Relaxed crystal structures

AgMgGaTe3 (C2221), relaxed in r2SCAN:
{"group": "C222_1", "cell": {"a": 18.544, "b": 6.458, "c": 6.347}, "sites": [["Ag", "4a", 0.0848, 0, 0], ["Ga", "4a", 0.4212, 0, 0], ["Mg", "4a", 0.7461, 0, 0], ["Te", "4b", 0, 0.7376, 0.25], ["Te", "8c", 0.1628, 0.2588, 0.2704]]}
